Relaxed surfaces of YAgO2 (P63/mmc)

Miller indices refer to the conventional cell with roughly a = 3.5 Å, c = 12.4 Å. A slab's termination, or an adsorbate's site, needn't be the most stable one. Unless it was free, the lattice is the bulk crystal's, which may come from another functional.

A (10-10) slab (8 Ag, 16 O and 8 Y atoms), relaxed in r2SCAN:
32
Lattice="3.5038 0 0 0 12.4078 0 0 0 26.4259" pbc="T T F"
O 0 7.261 7.789
Ag 0 9.306 7.823
O 0 11.351 7.789
Y 1.752 6.4 8.703
Y 1.752 12.212 8.703
O 0 1.052 9.647
O 0 5.151 9.647
Ag 0 3.102 9.791
O 1.752 7.235 10.727
Ag 1.752 9.306 10.721
O 1.752 11.377 10.727
Y 0 0.081 11.695
Y 0 6.123 11.695
O 1.752 1.051 12.744
O 1.752 5.153 12.744
Ag 1.752 3.102 12.757
O 0 7.254 13.682
Ag 0 9.306 13.669
O 0 11.357 13.682
Y 1.752 6.285 14.731
Y 1.752 12.326 14.731
O 0 1.031 15.699
Ag 0 3.102 15.705
O 0 5.173 15.699
Ag 1.752 9.306 16.635
O 1.752 7.256 16.779
O 1.752 11.355 16.779
Y 0 0.196 17.723
Y 0 6.008 17.723
O 1.752 1.057 18.637
Ag 1.752 3.102 18.603
O 1.752 5.147 18.637

A (21-30) slab (18 Ag, 36 O and 18 Y atoms), relaxed in r2SCAN:
72
Lattice="9.2701 0 0 0 12.4078 0 0 0 25.2396" pbc="T T F"
O 0.742 7.256 7.725
O 0.742 11.356 7.725
Ag 0.692 9.306 7.79
Y 2.59 6.247 8.245
Y 2.59 12.365 8.245
O 4.39 1.083 8.47
O 4.39 5.121 8.47
Ag 4.382 3.102 8.565
O 6.668 7.29 8.953
Ag 6.696 9.306 9.02
O 6.668 11.322 8.953
Y 8.614 6.473 9.224
Y 8.614 12.139 9.224
O 1.278 1.036 9.569
O 1.278 5.168 9.569
Ag 1.359 3.102 9.712
O 3.285 7.242 9.996
O 3.285 11.369 9.996
Ag 3.257 9.306 10.1
Y 5.345 0.094 10.202
Y 5.345 6.11 10.202
O 7.372 1.05 10.662
O 7.372 5.154 10.662
Ag 7.403 3.102 10.758
O 0.043 7.256 11.137
O 0.043 11.356 11.137
Ag 0.058 9.306 11.154
Y 1.984 0.09 11.56
Y 1.984 6.113 11.56
O 3.991 1.05 11.867
Ag 3.989 3.102 11.869
O 3.991 5.154 11.867
Ag 5.983 9.306 12.145
O 5.977 7.239 12.176
O 5.977 11.373 12.176
Y 7.946 0 12.62
Y 7.946 6.204 12.62
O 0.645 1.035 13.064
Ag 0.638 3.102 13.094
O 0.645 5.169 13.064
O 2.631 7.254 13.373
Ag 2.632 9.306 13.371
O 2.631 11.358 13.373
Y 4.638 6.294 13.679
Y 4.638 12.317 13.679
O 6.578 1.052 14.102
Ag 6.564 3.102 14.086
O 6.578 5.152 14.102
Ag 8.488 9.306 14.482
O 8.519 7.254 14.578
O 8.519 11.358 14.578
Y 1.276 6.298 15.038
Y 1.276 12.314 15.038
Ag 3.364 3.102 15.14
O 3.336 1.039 15.243
O 3.336 5.165 15.243
Ag 5.262 9.306 15.528
O 5.343 7.24 15.671
O 5.343 11.372 15.671
Y 7.277 0.269 16.016
Y 7.277 5.935 16.016
Ag 9.196 3.102 16.22
O 9.224 1.086 16.286
O 9.224 5.118 16.286
Ag 2.239 9.306 16.675
O 2.232 7.287 16.769
O 2.232 11.325 16.769
Y 4.031 0.043 16.995
Y 4.031 6.161 16.995
Ag 5.93 3.102 17.45
O 5.88 1.052 17.514
O 5.88 5.152 17.514

A (20-21) slab (14 Ag, 28 O and 14 Y atoms), relaxed in r2SCAN with the first 24 atoms held:
56
Lattice="3.5038 0 0 1.7519 25.0003 0 0 0 27.0967" pbc="T T F"
O 1.752 0.176 11.417
Ag 1.752 2.22 11.667
O 1.752 18.896 11.668
Y 3.504 11.579 11.793
O 1.752 4.263 11.917
Ag 1.752 20.939 11.918
O 1.752 22.983 12.168
Y 3.504 17.737 12.545
O 1.752 12.492 12.923
O 3.504 6.212 13.174
Ag 1.752 14.536 13.173
Y 3.504 23.895 13.298
Ag 3.504 8.255 13.424
O 1.752 16.579 13.423
O 3.504 10.298 13.674
Y 1.752 5.053 14.051
O 1.752 24.808 14.429
Ag 3.504 1.851 14.679
O 3.504 18.528 14.68
Y 1.752 11.211 14.804
O 3.504 3.895 14.929
Ag 3.504 20.571 14.93
O 3.504 22.614 15.18
Y 1.752 17.369 15.557
O 3.504 11.292 7.737
Y 1.752 11.79 8.757
O 3.504 19.265 8.809
Ag 3.504 21.289 9.078
O 3.504 23.329 9.291
Y 1.752 18.246 9.571
O 3.504 12.909 10.011
O 1.752 6.55 10.287
Y 1.752 24.099 10.278
Ag 3.504 14.903 10.367
O 3.504 16.973 10.423
Ag 1.752 8.578 10.552
O 1.752 10.627 10.694
Y 3.504 5.593 11.077
O 3.504 12.145 15.93
O 1.752 5.853 16.194
Ag 3.504 14.182 16.193
Ag 1.752 7.919 16.291
Y 1.752 23.741 16.331
O 3.504 16.236 16.423
O 1.752 9.937 16.719
Y 3.504 4.546 17.015
Ag 1.752 20.221 17.102
O 3.504 24.475 17.328
Ag 1.752 1.523 17.538
O 1.752 18.19 17.725
O 1.752 3.549 17.81
Y 3.504 11.033 17.81
Y 3.504 16.846 18.528
O 1.752 11.807 18.82
Ag 1.752 13.841 19.032
O 1.752 15.877 19.317
